Relaxed structures: Fm-3m Al(100) on I-42m Ag2ZnSnS4(001)

4 cells of Al(100) on 1 of Ag2ZnSnS4(001), with [01-1] along [100]; the film is strained by −3.1% and −3.1% in the plane and +3.6% along its normal. The learned potential PET-MAD placed the film on the substrate, for up to three pairs of terminations. DFT then relaxed up to 6 Å on each side of the interface, with the rest of the substrate held and the rest of the film rigid, and the same atoms of each slab alone.

The interface (Ag8Al24S16Sn4Zn4), relaxed in r2SCAN+rVV10:
56
Lattice="5.4507 0 0 0 5.4507 0 0 0 48" pbc="T T F"
Ag 2.716 0.005 6.501
S 1.13 1.625 6.913
S 4.308 3.839 6.908
Zn 2.724 2.728 8.299
Sn 5.448 0.004 8.358
S 4.025 1.396 9.748
S 1.421 4.066 9.747
Ag 2.725 0 11.389
Ag 0 2.725 11.389
S 1.328 1.328 13.028
S 4.122 4.122 13.028
Zn 0 0 14.427
Sn 2.725 2.725 14.427
S 4.122 1.328 15.826
S 1.328 4.122 15.826
Ag 2.725 0 17.465
Ag 0 2.725 17.465
S 1.397 1.397 19.104
S 4.054 4.054 19.104
Sn 0 0 20.503
Zn 2.725 2.725 20.503
S 4.054 1.397 21.902
S 1.397 4.054 21.902
Ag 2.725 0 23.541
Ag 0 2.725 23.541
S 1.312 1.324 25.175
S 4.13 4.12 25.176
Sn 2.718 2.724 26.561
Zn 5.443 5.45 26.592
S 4.006 1.235 27.974
S 1.429 4.214 27.974
Ag 5.436 2.732 29.406
Al 1.379 1.329 31.231
Al 4.065 1.376 31.197
Al 1.349 4.095 31.197
Al 4.035 4.142 31.228
Al 5.431 0.01 33.217
Al 2.706 2.736 33.215
Al 2.706 0.01 33.279
Al 5.431 2.736 33.252
Al 1.339 1.379 35.326
Al 4.062 1.367 35.309
Al 1.349 4.105 35.309
Al 4.073 4.093 35.327
Al 2.706 0.011 37.362
Al 5.431 0.011 37.362
Al 2.706 2.736 37.362
Al 5.431 2.736 37.362
Al 1.341 1.372 39.432
Al 4.066 1.372 39.432
Al 1.341 4.097 39.432
Al 4.066 4.097 39.432
Al 2.705 0.008 41.509
Al 5.43 0.008 41.509
Al 2.705 2.733 41.509
Al 5.43 2.733 41.509

The strained slab of Fm-3m Al(100) alone (Al24), relaxed in r2SCAN+rVV10:
24
Lattice="5.4507 0 0 0 5.4507 0 0 0 24" pbc="T T F"
Al 1.347 1.372 6.849
Al 4.072 1.384 6.849
Al 1.337 4.098 6.849
Al 4.062 4.11 6.849
Al 2.705 0.016 8.896
Al 5.43 0.016 8.896
Al 2.705 2.741 8.896
Al 5.43 2.741 8.896
Al 1.342 1.379 10.96
Al 4.067 1.378 10.96
Al 1.343 4.104 10.96
Al 4.068 4.103 10.96
Al 2.705 0.016 13.027
Al 5.431 0.016 13.027
Al 2.705 2.741 13.027
Al 5.431 2.741 13.027
Al 1.341 1.377 15.098
Al 4.066 1.377 15.098
Al 1.341 4.102 15.098
Al 4.066 4.102 15.098
Al 2.704 0.013 17.174
Al 5.429 0.013 17.174
Al 2.704 2.738 17.174
Al 5.429 2.738 17.174
